Relaxed surfaces of ZnTiNb2O8 (C2/c)

Miller indices refer to the conventional cell with roughly a = 9.3 Å, b = 11.3 Å, c = 5.0 Å, beta = 91.0°. A slab's termination, or an adsorbate's site, needn't be the most stable one. Unless it was free, the lattice is the bulk crystal's, which may come from another functional.

A (010) slab with H2O added as an adsorbate (2 H, 16 Nb, 65 O, 8 Ti and 8 Zn atoms), relaxed in r2SCAN with the first 32 atoms held:
99
Lattice="-9.9655 0 0 -4.9684 -9.341 0 0 0 24.9451" pbc="T T F"
O -12.759 -8.144 6.19
O -7.777 -8.143 6.19
O -9.797 -5.783 6.186
O -4.815 -5.782 6.187
O -7.631 -3.559 6.186
O -2.649 -3.558 6.186
O -9.652 -1.199 6.189
O -4.669 -1.198 6.189
Zn -6.229 0 6.701
Zn -1.247 -0.001 6.701
Ti -11.205 -4.671 6.77
Ti -6.222 -4.671 6.77
Nb -8.741 -7.043 7.239
Nb -3.758 -7.044 7.24
Nb -8.687 -2.299 7.238
Nb -3.704 -2.299 7.238
O -12.125 -5.871 7.737
O -7.142 -5.872 7.737
O -10.287 -3.469 7.738
O -5.304 -3.469 7.737
O -10.3 -8.009 7.8
O -5.317 -8.009 7.799
O -7.129 -1.332 7.8
O -2.146 -1.332 7.8
O -12.804 -7.999 8.954
O -7.821 -8 8.955
O -9.608 -1.341 8.955
O -4.625 -1.341 8.955
O -9.593 -5.887 9.052
O -4.61 -5.886 9.052
O -7.836 -3.455 9.051
O -2.853 -3.455 9.052
Nb -11.221 -7.071 9.467
Nb -6.243 -7.071 9.464
Nb -6.204 -2.271 9.464
Nb -1.223 -2.263 9.469
Zn -13.693 -9.336 10.198
Ti -8.714 -4.669 10.168
Ti -3.73 -4.676 10.171
Zn -3.739 -0.001 10.203
O -12.107 -5.755 10.505
O -7.131 -5.755 10.503
O -10.307 -3.579 10.513
O -5.316 -3.591 10.511
O -10.422 -8.26 10.636
O -5.432 -8.246 10.622
O -7.011 -1.087 10.622
O -2.037 -1.084 10.635
O -4.5 -5.762 11.813
O -9.534 -5.744 11.803
O -7.923 -3.595 11.789
O -7.822 -8.252 11.933
O -2.929 -3.58 11.861
O -9.627 -1.082 11.879
O -12.79 -8.262 11.975
O -4.613 -1.101 11.955
Zn -6.201 -4.65 12.241
Ti -6.239 -9.33 12.269
Zn -11.203 -4.656 12.271
Ti -6.214 -0.002 12.266
Nb -8.715 -2.37 12.921
Nb -3.744 -6.957 12.998
Nb -8.731 -6.927 12.973
Nb -3.702 -2.374 13.025
O -10.331 -8.167 13.403
O -5.377 -8.087 13.367
O -7.089 -1.249 13.353
O -2.104 -1.162 13.426
O -12.117 -6.004 13.516
O -7.156 -5.975 13.459
O -10.308 -3.285 13.528
O -5.274 -3.341 13.512
O -9.59 -1.149 14.549
O -9.676 -6.037 14.605
O -4.645 -5.954 14.625
O -7.818 -3.35 14.605
O -7.848 -8.089 14.696
O -4.673 -1.19 14.719
O -12.836 -8.136 14.836
O -2.755 -3.196 14.785
Nb -11.313 -6.919 15.214
Nb -6.215 -6.919 15.171
Nb -6.268 -2.391 15.188
Nb -11.048 -2.38 15.278
Ti -8.869 -9.215 15.639
Zn -8.655 -4.771 15.648
Zn -3.755 -4.598 15.729
Ti -8.843 -0.111 15.81
O -5.261 -8.176 16.19
O -10.246 -3.686 16.182
O -7.292 -1.142 16.226
O -10.196 -8.17 16.287
O -7.16 -5.85 16.281
O -12.208 -5.804 16.294
O -5.31 -3.468 16.271
O -2.468 -0.981 16.412
O -9.979 -1.249 17.036
H -1.823 -0.629 17.049
H -9.507 -1.964 17.479

A (010) slab with H2O added as an adsorbate (2 H, 16 Nb, 65 O, 8 Ti and 8 Zn atoms), relaxed in r2SCAN with the first 32 atoms held:
99
Lattice="-9.9655 0 0 -4.9684 -9.341 0 0 0 24.9451" pbc="T T F"
O -12.759 -8.144 6.19
O -7.777 -8.143 6.19
O -9.797 -5.783 6.186
O -4.815 -5.782 6.187
O -7.631 -3.559 6.186
O -2.649 -3.558 6.186
O -9.652 -1.199 6.189
O -4.669 -1.198 6.189
Zn -6.229 0 6.701
Zn -1.247 -0.001 6.701
Ti -11.205 -4.671 6.77
Ti -6.222 -4.671 6.77
Nb -8.741 -7.043 7.239
Nb -3.758 -7.044 7.24
Nb -8.687 -2.299 7.238
Nb -3.704 -2.299 7.238
O -12.125 -5.871 7.737
O -7.142 -5.872 7.737
O -10.287 -3.469 7.738
O -5.304 -3.469 7.737
O -10.3 -8.009 7.8
O -5.317 -8.009 7.799
O -7.129 -1.332 7.8
O -2.146 -1.332 7.8
O -12.804 -7.999 8.954
O -7.821 -8 8.955
O -9.608 -1.341 8.955
O -4.625 -1.341 8.955
O -9.593 -5.887 9.052
O -4.61 -5.886 9.052
O -7.836 -3.455 9.051
O -2.853 -3.455 9.052
Nb -11.222 -7.075 9.458
Nb -6.236 -7.078 9.472
Nb -6.207 -2.261 9.464
Nb -1.226 -2.261 9.473
Zn -13.711 -9.326 10.207
Ti -8.718 -4.667 10.161
Ti -3.727 -4.67 10.173
Zn -3.72 -0.008 10.204
O -12.095 -5.754 10.507
O -7.12 -5.754 10.511
O -10.301 -3.585 10.504
O -5.326 -3.593 10.505
O -10.411 -8.261 10.617
O -5.437 -8.247 10.647
O -7.035 -1.076 10.612
O -2.018 -1.087 10.648
O -9.493 -5.759 11.804
O -4.475 -5.755 11.845
O -7.942 -3.578 11.797
O -2.95 -3.595 11.806
O -7.78 -8.26 11.921
O -12.768 -8.22 11.946
O -9.649 -1.07 11.931
O -4.664 -1.115 11.882
Ti -11.194 -9.329 12.227
Zn -11.228 -4.712 12.235
Zn -6.211 -4.67 12.21
Ti -6.221 -9.331 12.333
Nb -8.773 -2.411 12.948
Nb -13.61 -6.903 13.033
Nb -8.662 -6.927 12.96
Nb -3.822 -2.435 12.959
O -10.254 -8.186 13.346
O -5.273 -8.129 13.442
O -7.162 -1.183 13.361
O -2.199 -1.203 13.422
O -7.08 -5.992 13.469
O -10.356 -3.357 13.453
O -5.381 -3.354 13.49
O -12.032 -6.018 13.57
O -9.542 -6.08 14.639
O -2.887 -3.397 14.63
O -7.894 -3.284 14.628
O -4.687 -1.265 14.636
O -12.765 -8.096 14.739
O -7.708 -8.127 14.658
O -4.608 -5.949 14.712
O -9.725 -1.23 14.678
Nb -6.201 -6.902 15.201
Nb -11.255 -2.484 15.165
Nb -6.425 -2.187 15.191
Nb -11.029 -7.143 15.252
Ti -3.605 -0.117 15.524
Ti -13.841 -9.27 15.595
Zn -8.724 -4.68 15.742
Zn -4.139 -4.391 15.756
O -9.945 -8.455 16.212
O -10.3 -3.568 16.243
O -5.211 -8.197 16.283
O -7.161 -5.804 16.252
O -5.596 -3.262 16.347
O -2.301 -1.227 16.26
O -7.477 -0.989 16.258
O -11.605 -6.218 16.611
H -12.494 -5.259 17.367
O -3.331 -4.671 17.553
H -3.038 -3.868 17.995

A (010) slab with H2O added as an adsorbate (2 H, 16 Nb, 65 O, 8 Ti and 8 Zn atoms), relaxed in r2SCAN with the first 32 atoms held:
99
Lattice="-9.9655 0 0 -4.9684 -9.341 0 0 0 24.9451" pbc="T T F"
O -12.759 -8.144 6.19
O -7.777 -8.143 6.19
O -9.797 -5.783 6.186
O -4.815 -5.782 6.187
O -7.631 -3.559 6.186
O -2.649 -3.558 6.186
O -9.652 -1.199 6.189
O -4.669 -1.198 6.189
Zn -6.229 0 6.701
Zn -1.247 -0.001 6.701
Ti -11.205 -4.671 6.77
Ti -6.222 -4.671 6.77
Nb -8.741 -7.043 7.239
Nb -3.758 -7.044 7.24
Nb -8.687 -2.299 7.238
Nb -3.704 -2.299 7.238
O -12.125 -5.871 7.737
O -7.142 -5.872 7.737
O -10.287 -3.469 7.738
O -5.304 -3.469 7.737
O -10.3 -8.009 7.8
O -5.317 -8.009 7.799
O -7.129 -1.332 7.8
O -2.146 -1.332 7.8
O -12.804 -7.999 8.954
O -7.821 -8 8.955
O -9.608 -1.341 8.955
O -4.625 -1.341 8.955
O -9.593 -5.887 9.052
O -4.61 -5.886 9.052
O -7.836 -3.455 9.051
O -2.853 -3.455 9.052
Nb -11.222 -7.074 9.465
Nb -6.241 -7.073 9.465
Nb -6.205 -2.267 9.466
Nb -1.224 -2.264 9.467
Zn -13.691 -9.34 10.205
Zn -8.707 -9.339 10.205
Ti -8.72 -4.666 10.166
Ti -3.725 -4.674 10.167
O -12.104 -5.756 10.506
O -7.125 -5.752 10.506
O -10.306 -3.584 10.506
O -5.318 -3.59 10.509
O -10.42 -8.253 10.634
O -5.436 -8.257 10.627
O -7.013 -1.083 10.623
O -2.029 -1.085 10.634
O -4.497 -5.766 11.815
O -9.512 -5.749 11.811
O -7.937 -3.578 11.804
O -2.933 -3.59 11.817
O -7.816 -8.254 11.936
O -9.621 -1.077 11.944
O -4.628 -1.086 11.923
O -12.792 -8.263 11.965
Zn -6.218 -4.67 12.219
Ti -11.203 -9.332 12.272
Ti -6.217 -9.326 12.274
Zn -11.205 -4.671 12.263
Nb -8.711 -6.933 12.977
Nb -3.72 -6.939 13.005
Nb -8.714 -2.389 12.975
Nb -3.746 -2.393 12.963
O -10.332 -8.136 13.4
O -5.359 -8.107 13.378
O -7.086 -1.228 13.372
O -2.112 -1.212 13.401
O -12.094 -6.027 13.516
O -7.134 -5.99 13.466
O -10.307 -3.313 13.508
O -5.314 -3.337 13.47
O -9.635 -6.011 14.641
O -4.637 -5.976 14.632
O -7.809 -3.337 14.63
O -7.806 -8.123 14.694
O -2.811 -3.338 14.654
O -9.615 -1.164 14.722
O -4.624 -1.211 14.695
O -12.797 -8.149 14.815
Nb -11.198 -6.982 15.229
Nb -6.22 -6.922 15.19
Nb -6.227 -2.392 15.188
Nb -1.268 -2.363 15.184
Ti -8.705 -9.33 15.665
Zn -8.729 -4.665 15.712
Zn -3.721 -4.674 15.75
Ti -8.758 -0.041 15.81
O -5.212 -8.155 16.227
O -7.233 -1.14 16.22
O -10.097 -8.235 16.268
O -12.122 -5.848 16.281
O -7.187 -5.834 16.258
O -5.261 -3.482 16.258
O -10.239 -3.411 16.292
O -2.291 -1.087 16.27
H -9.53 -1.871 17.596
O -9.543 -0.899 17.64
H -0.513 -0.643 17.661

A (010) slab with NH3 added as an adsorbate (3 H, 1 N, 16 Nb, 64 O, 8 Ti and 8 Zn atoms), relaxed in r2SCAN with the first 32 atoms held:
100
Lattice="-9.9655 0 0 -4.9684 -9.341 0 0 0 24.9451" pbc="T T F"
O -12.759 -8.144 6.19
O -7.777 -8.143 6.19
O -9.797 -5.783 6.186
O -4.815 -5.782 6.187
O -7.631 -3.559 6.186
O -2.649 -3.558 6.186
O -9.652 -1.199 6.189
O -4.669 -1.198 6.189
Zn -6.229 0 6.701
Zn -1.247 -0.001 6.701
Ti -11.205 -4.671 6.77
Ti -6.222 -4.671 6.77
Nb -8.741 -7.043 7.239
Nb -3.758 -7.044 7.24
Nb -8.687 -2.299 7.238
Nb -3.704 -2.299 7.238
O -12.125 -5.871 7.737
O -7.142 -5.872 7.737
O -10.287 -3.469 7.738
O -5.304 -3.469 7.737
O -10.3 -8.009 7.8
O -5.317 -8.009 7.799
O -7.129 -1.332 7.8
O -2.146 -1.332 7.8
O -12.804 -7.999 8.954
O -7.821 -8 8.955
O -9.608 -1.341 8.955
O -4.625 -1.341 8.955
O -9.593 -5.887 9.052
O -4.61 -5.886 9.052
O -7.836 -3.455 9.051
O -2.853 -3.455 9.052
Nb -11.219 -7.076 9.466
Nb -6.243 -7.07 9.463
Nb -6.204 -2.27 9.467
Nb -1.228 -2.258 9.467
Zn -13.688 -9.339 10.204
Ti -8.74 -4.654 10.167
Ti -3.704 -4.683 10.171
Zn -3.735 -0.002 10.204
O -12.105 -5.761 10.501
O -7.128 -5.749 10.503
O -10.303 -3.573 10.502
O -5.313 -3.595 10.502
O -10.414 -8.251 10.635
O -5.426 -8.248 10.632
O -7.006 -1.079 10.635
O -2.031 -1.09 10.637
O -9.541 -5.727 11.788
O -7.931 -3.558 11.803
O -2.902 -3.595 11.792
O -7.805 -8.237 11.895
O -4.485 -5.785 11.87
O -4.622 -1.09 11.931
O -12.793 -8.246 11.99
O -9.607 -1.057 11.965
Zn -6.215 -4.673 12.148
Ti -6.176 -9.297 12.278
Zn -11.208 -4.671 12.324
Ti -6.244 -0.004 12.277
Nb -8.736 -6.95 12.918
Nb -3.668 -2.372 12.944
Nb -8.696 -2.382 12.999
Nb -3.739 -6.97 13.072
O -10.32 -8.127 13.382
O -5.369 -8.132 13.436
O -7.163 -5.955 13.43
O -5.25 -3.391 13.423
O -7.092 -1.184 13.416
O -2.089 -1.184 13.396
O -10.275 -3.304 13.527
O -12.132 -5.999 13.563
O -7.858 -8.068 14.611
O -9.637 -5.984 14.596
O -7.759 -3.325 14.612
O -2.768 -3.319 14.61
O -4.581 -1.258 14.671
O -12.721 -8.15 14.808
O -4.651 -6.108 14.803
O -9.564 -1.191 14.839
Nb -6.034 -2.619 15.147
Nb -11.155 -6.977 15.236
Nb -6.432 -6.713 15.214
Nb -1.247 -2.293 15.222
Ti -8.699 -9.308 15.61
Zn -3.547 -4.747 15.726
Zn -8.91 -4.514 15.658
Ti -8.247 -0.289 15.781
O -7.276 -5.487 16.169
O -10.069 -8.235 16.259
O -12.023 -5.85 16.331
O -5.083 -3.641 16.263
O -10.352 -3.424 16.325
O -6.85 -1.323 16.283
O -2.335 -1.071 16.256
N -6.275 -7.865 16.898
H -6.368 -8.871 16.987
O -13.839 -9.026 17.329
H -4.606 -8.364 17.325
H -6.612 -7.423 17.746

A (010) slab with NH3 added as an adsorbate (3 H, 1 N, 16 Nb, 64 O, 8 Ti and 8 Zn atoms), relaxed in r2SCAN with the first 32 atoms held:
100
Lattice="-9.9655 0 0 -4.9684 -9.341 0 0 0 24.9451" pbc="T T F"
O -12.759 -8.144 6.19
O -7.777 -8.143 6.19
O -9.797 -5.783 6.186
O -4.815 -5.782 6.187
O -7.631 -3.559 6.186
O -2.649 -3.558 6.186
O -9.652 -1.199 6.189
O -4.669 -1.198 6.189
Zn -6.229 0 6.701
Zn -1.247 -0.001 6.701
Ti -11.205 -4.671 6.77
Ti -6.222 -4.671 6.77
Nb -8.741 -7.043 7.239
Nb -3.758 -7.044 7.24
Nb -8.687 -2.299 7.238
Nb -3.704 -2.299 7.238
O -12.125 -5.871 7.737
O -7.142 -5.872 7.737
O -10.287 -3.469 7.738
O -5.304 -3.469 7.737
O -10.3 -8.009 7.8
O -5.317 -8.009 7.799
O -7.129 -1.332 7.8
O -2.146 -1.332 7.8
O -12.804 -7.999 8.954
O -7.821 -8 8.955
O -9.608 -1.341 8.955
O -4.625 -1.341 8.955
O -9.593 -5.887 9.052
O -4.61 -5.886 9.052
O -7.836 -3.455 9.051
O -2.853 -3.455 9.052
Nb -11.223 -7.073 9.466
Nb -6.239 -7.074 9.466
Nb -6.207 -2.264 9.467
Nb -1.222 -2.267 9.466
Zn -13.689 -9.339 10.204
Zn -8.708 -9.34 10.206
Ti -8.707 -4.675 10.167
Ti -3.739 -4.665 10.165
O -12.108 -5.751 10.506
O -7.121 -5.756 10.506
O -10.301 -3.59 10.51
O -5.323 -3.583 10.507
O -10.419 -8.258 10.627
O -5.436 -8.253 10.635
O -7.011 -1.085 10.634
O -2.031 -1.082 10.622
O -9.479 -5.768 11.815
O -4.531 -5.748 11.81
O -7.914 -3.592 11.813
O -2.957 -3.577 11.805
O -12.8 -8.253 11.935
O -9.613 -1.086 11.919
O -7.809 -8.262 11.965
O -4.639 -1.076 11.954
Zn -11.201 -4.673 12.214
Ti -11.199 -9.327 12.276
Ti -6.22 -9.336 12.273
Zn -6.223 -4.67 12.268
Nb -8.702 -6.94 13.007
Nb -3.731 -6.935 12.974
Nb -8.727 -2.393 12.958
Nb -3.734 -2.394 12.98
O -10.34 -8.109 13.38
O -5.348 -8.137 13.402
O -7.096 -1.213 13.4
O -2.108 -1.227 13.37
O -12.119 -5.988 13.465
O -7.112 -6.024 13.52
O -10.297 -3.338 13.462
O -5.327 -3.312 13.513
O -9.624 -5.972 14.63
O -4.655 -6.008 14.64
O -7.798 -3.34 14.645
O -2.829 -3.334 14.634
O -12.788 -8.12 14.691
O -9.607 -1.21 14.68
O -7.811 -8.142 14.819
O -4.638 -1.172 14.757
Nb -6.214 -6.981 15.231
Nb -11.209 -6.913 15.187
Nb -11.202 -2.394 15.182
Nb -6.261 -2.362 15.196
Ti -13.689 -9.332 15.654
Zn -8.702 -4.674 15.744
Zn -3.758 -4.658 15.707
Ti -3.779 -0.03 15.818
O -10.199 -8.148 16.222
O -2.213 -1.129 16.205
O -5.115 -8.232 16.274
O -7.142 -5.851 16.291
O -12.174 -5.826 16.261
O -10.236 -3.478 16.264
O -5.278 -3.42 16.298
O -7.3 -1.095 16.265
H -4.512 -1.798 17.707
N -4.325 -0.802 17.825
H -5.165 -0.357 18.176
H -3.575 -0.711 18.501

A (010) slab (16 Nb, 64 O, 8 Ti and 8 Zn atoms), relaxed in r2SCAN with the first 32 atoms held:
96
Lattice="-9.9655 0 0 -4.9684 -9.341 0 0 0 24.9451" pbc="T T F"
O -12.759 -8.144 6.19
O -7.777 -8.143 6.19
O -9.797 -5.783 6.186
O -4.815 -5.782 6.187
O -7.631 -3.559 6.186
O -2.649 -3.558 6.186
O -9.652 -1.199 6.189
O -4.669 -1.198 6.189
Zn -6.229 0 6.701
Zn -1.247 -0.001 6.701
Ti -11.205 -4.671 6.77
Ti -6.222 -4.671 6.77
Nb -8.741 -7.043 7.239
Nb -3.758 -7.044 7.24
Nb -8.687 -2.299 7.238
Nb -3.704 -2.299 7.238
O -12.125 -5.871 7.737
O -7.142 -5.872 7.737
O -10.287 -3.469 7.738
O -5.304 -3.469 7.737
O -10.3 -8.009 7.8
O -5.317 -8.009 7.799
O -7.129 -1.332 7.8
O -2.146 -1.332 7.8
O -12.804 -7.999 8.954
O -7.821 -8 8.955
O -9.608 -1.341 8.955
O -4.625 -1.341 8.955
O -9.593 -5.887 9.052
O -4.61 -5.886 9.052
O -7.836 -3.455 9.051
O -2.853 -3.455 9.052
Nb -11.222 -7.075 9.466
Nb -6.24 -7.075 9.466
Nb -6.206 -2.265 9.466
Nb -1.224 -2.265 9.466
Ti -8.715 -4.67 10.165
Ti -3.731 -4.67 10.165
Zn -8.722 0.001 10.204
Zn -3.739 0 10.205
O -12.107 -5.754 10.507
O -7.124 -5.754 10.507
O -10.305 -3.587 10.507
O -5.323 -3.587 10.507
O -10.417 -8.255 10.631
O -5.435 -8.256 10.631
O -7.011 -1.085 10.632
O -2.029 -1.085 10.632
O -9.496 -5.755 11.811
O -4.514 -5.756 11.812
O -7.933 -3.585 11.811
O -2.951 -3.585 11.811
O -12.79 -8.257 11.936
O -7.807 -8.257 11.937
O -9.622 -1.084 11.936
O -4.639 -1.083 11.936
Zn -11.206 -4.671 12.238
Zn -6.223 -4.67 12.237
Ti -6.231 0 12.277
Ti -1.248 0 12.277
Nb -8.691 -6.936 12.976
Nb -3.709 -6.936 12.976
Nb -8.738 -2.406 12.976
Nb -3.756 -2.406 12.976
O -10.32 -8.125 13.39
O -5.337 -8.125 13.391
O -7.109 -1.216 13.391
O -2.126 -1.216 13.391
O -12.092 -6.011 13.488
O -7.109 -6.011 13.488
O -10.32 -3.33 13.488
O -5.337 -3.33 13.488
O -9.614 -6.002 14.643
O -4.631 -6.002 14.644
O -7.816 -3.338 14.644
O -2.833 -3.339 14.643
O -12.771 -8.14 14.706
O -7.788 -8.14 14.705
O -9.641 -1.201 14.705
O -4.658 -1.201 14.704
Nb -11.172 -6.969 15.204
Nb -6.19 -6.968 15.204
Nb -6.258 -2.372 15.205
Nb -1.275 -2.372 15.204
Zn -8.715 -4.67 15.742
Zn -3.732 -4.669 15.742
Ti -8.723 0 15.673
Ti -3.739 0 15.673
O -10.116 -8.229 16.256
O -5.133 -8.229 16.257
O -12.137 -5.869 16.254
O -7.155 -5.869 16.255
O -10.275 -3.471 16.254
O -5.293 -3.472 16.255
O -7.314 -1.112 16.257
O -2.332 -1.112 16.257
